Relaxed crystal structures

NdPaO4 (I41/amd), relaxed in r2SCANh:
{"group": "I4_1/amd", "origin": 2, "cell": {"a": 5.484, "c": 10.818}, "sites": [["Nd", "4a", 0, 0.75, 0.125], ["Pa", "4b", 0, 0.25, 0.375], ["O", "16f", 0.2702, 0, 0]]}

NdGeTaO6 (P312), relaxed in r2SCANh:
{"group": "P312", "cell": {"a": 5.121, "c": 5.078}, "sites": [["Nd", "1a", 0, 0, 0], ["Ge", "1d", "1/3", "2/3", 0.5], ["Ta", "1f", "2/3", "1/3", 0.5], ["O", "6l", 0.3668, -0.0127, 0.2896]]}

NdNbO4 (I41/amd), relaxed in r2SCANh:
{"group": "I4_1/amd", "origin": 2, "cell": {"a": 7.477, "c": 6.767}, "sites": [["Nd", "4a", 0, 0.75, 0.125], ["Nb", "4b", 0, 0.25, 0.375], ["O", "16h", 0, 0.4357, 0.1968]]}

NdPaO4 (R-3m), relaxed in r2SCANh:
{"group": "R-3m", "cell": {"a": 3.901, "c": 18.687}, "sites": [["Pa", "3a", 0, 0, 0], ["Nd", "3b", 0, 0, 0.5], ["O", "6c", 0, 0, 0.1159], ["O", "6c", 0, 0, 0.3667]]}

NdWBO6 (P21), relaxed in r2SCANh:
{"group": "P2_1", "cell": {"a": 5.978, "b": 4.012, "c": 9.369, "beta": 100.06}, "sites": [["Nd", "2a", 0.3563, 0, 0.8042], ["B", "2a", 0.1174, 0.4091, 0.9977], ["W", "2a", 0.7858, 0.5736, 0.6428], ["O", "2a", 0.0618, 0.0811, 0.9612], ["O", "2a", 0.3272, 0.5101, 0.9947], ["O", "2a", 0.5586, 0.503, 0.7471], ["O", "2a", 0.0754, 0.5097, 0.7309], ["O", "2a", 0.7297, 0.5017, 0.4546], ["O", "2a", 0.7793, 1.0148, 0.6565]]}

NdTaO4 (Cmc21), relaxed in r2SCANh:
{"group": "Cmc2_1", "cell": {"a": 3.912, "b": 14.617, "c": 5.585}, "sites": [["Nd", "4a", 0, 0.1745, 0.171], ["Ta", "4a", 0, 0.4147, 0.2244], ["O", "4a", 0, 0.2996, 0.4322], ["O", "4a", 0, 0.3365, 0.9551], ["O", "4a", 0, 0.468, 0.573], ["O", "4a", 0, 0.9118, 0.2638]]}

NdNbO4 (P2/c), relaxed in r2SCANh:
{"group": "P2/c", "cell": {"a": 5.223, "b": 5.588, "c": 5.436, "beta": 95.83}, "sites": [["Nd", "2e", 0, 0.2404, 0.25], ["Nb", "2f", 0.5, 0.6951, 0.25], ["O", "4g", 0.26, 0.0908, 0.6064], ["O", "4g", 0.2714, 0.44, 0.9805]]}

NdTiSbO6 (P312), relaxed in r2SCANh:
{"group": "P312", "cell": {"a": 5.194, "c": 5.071}, "sites": [["Nd", "1a", 0, 0, 0], ["Ti", "1d", "1/3", "2/3", 0.5], ["Sb", "1f", "2/3", "1/3", 0.5], ["O", "6l", 0.3701, -0.0016, 0.2863]]}

NdTiTaO6 (P312), relaxed in r2SCANh:
{"group": "P312", "cell": {"a": 5.192, "c": 5.055}, "sites": [["Nd", "1a", 0, 0, 0], ["Ti", "1d", "1/3", "2/3", 0.5], ["Ta", "1f", "2/3", "1/3", 0.5], ["O", "6l", 0.3685, -0.0032, 0.2865]]}

NdTiNbO6 (P3), relaxed in r2SCAN:
{"group": "P3", "cell": {"a": 5.207, "c": 5.062}, "sites": [["Nd", "1a", 0, 0, 0], ["Ti", "1b", "1/3", "2/3", 0.5354], ["Nb", "1c", "2/3", "1/3", 0.478], ["O", "3d", 0.364, -0.0046, 0.292], ["O", "3d", 0.0015, -0.3717, 0.7211]]}

NdTiNbO6 (P3), relaxed in r2SCANh:
{"group": "P3", "cell": {"a": 5.194, "c": 5.054}, "sites": [["Nd", "1a", 0, 0, 0], ["Ti", "1b", "1/3", "2/3", 0.5347], ["Nb", "1c", "2/3", "1/3", 0.4786], ["O", "3d", 0.3646, -0.0045, 0.2924], ["O", "3d", 0.0017, -0.372, 0.7205]]}

NdTiNbO6 (Pna21), relaxed in r2SCANh:
{"group": "Pna2_1", "cell": {"a": 10.985, "b": 5.348, "c": 7.47}, "sites": [["Nd", "4a", 0.0435, 0.0423, 0], ["Ti", "4a", 0.1407, 0.5307, 0.2583], ["Nb", "4a", 0.147, 0.5363, 0.7434], ["O", "4a", 0.0278, 0.2677, 0.2879], ["O", "4a", 0.0274, 0.2698, 0.7121], ["O", "4a", 0.1219, 0.6587, 0.4981], ["O", "4a", 0.1437, 0.4547, 0.001], ["O", "4a", 0.2086, 0.8711, 0.1911], ["O", "4a", 0.2121, 0.8758, 0.8079]]}

NdTiNbO6 (P21/c), relaxed in r2SCANh:
{"group": "P2_1/c", "cell": {"a": 5.25, "b": 14.8, "c": 5.711, "beta": 89.26}, "sites": [["Nd", "4e", 0.7544, 0.0001, 0.2388], ["Nb", "4e", 0.3201, 0.1721, 0.3205], ["Ti", "4e", 0.8137, 0.166, 0.6834], ["O", "4e", 0.4035, 0.0888, 0.0989], ["O", "4e", 0.9027, 0.09, 0.9026], ["O", "4e", 0.0385, 0.0966, 0.4464], ["O", "4e", 0.539, 0.0965, 0.5603], ["O", "4e", 0.1424, 0.2592, 0.1413], ["O", "4e", 0.6376, 0.257, 0.8545]]}

NdTiTaO6 (C2), relaxed in r2SCANh:
{"group": "C2", "cell": {"a": 10.974, "b": 8.756, "c": 5.256, "beta": 115.18}, "sites": [["Nd", "2a", 0, 0, 0], ["Nd", "2b", 0, 0.3748, 0.5], ["Ti", "4c", 0.2335, 0.7702, 0.696], ["Ta", "4c", 0.2305, 0.6062, 0.1927], ["O", "4c", 0.1383, 0.6052, 0.7821], ["O", "4c", 0.1388, 0.7729, 0.2882], ["O", "4c", 0.1399, 0.4415, 0.2769], ["O", "4c", 0.1404, 0.1469, 0.4047], ["O", "4c", 0.1395, 0.2276, 0.9054], ["O", "4c", 0.1447, 0.9296, 0.7824]]}

NdTiTaO6 (Pc), relaxed in r2SCANh:
{"group": "Pc", "cell": {"a": 7.873, "b": 5.68, "c": 5.239, "beta": 109.11}, "sites": [["Nd", "2a", 0, 0.25, 0], ["Ti", "2a", 0.3249, 0.3213, 0.7315], ["Ta", "2a", 0.6474, 0.1846, 0.3976], ["O", "2a", 0.1716, 0.1006, 0.7353], ["O", "2a", 0.1908, 0.4445, 0.3832], ["O", "2a", 0.4781, 0.3595, 0.1286], ["O", "2a", 0.5124, 0.1375, 0.657], ["O", "2a", 0.7999, 0.06, 0.1927], ["O", "2a", 0.8161, 0.4056, 0.5684]]}
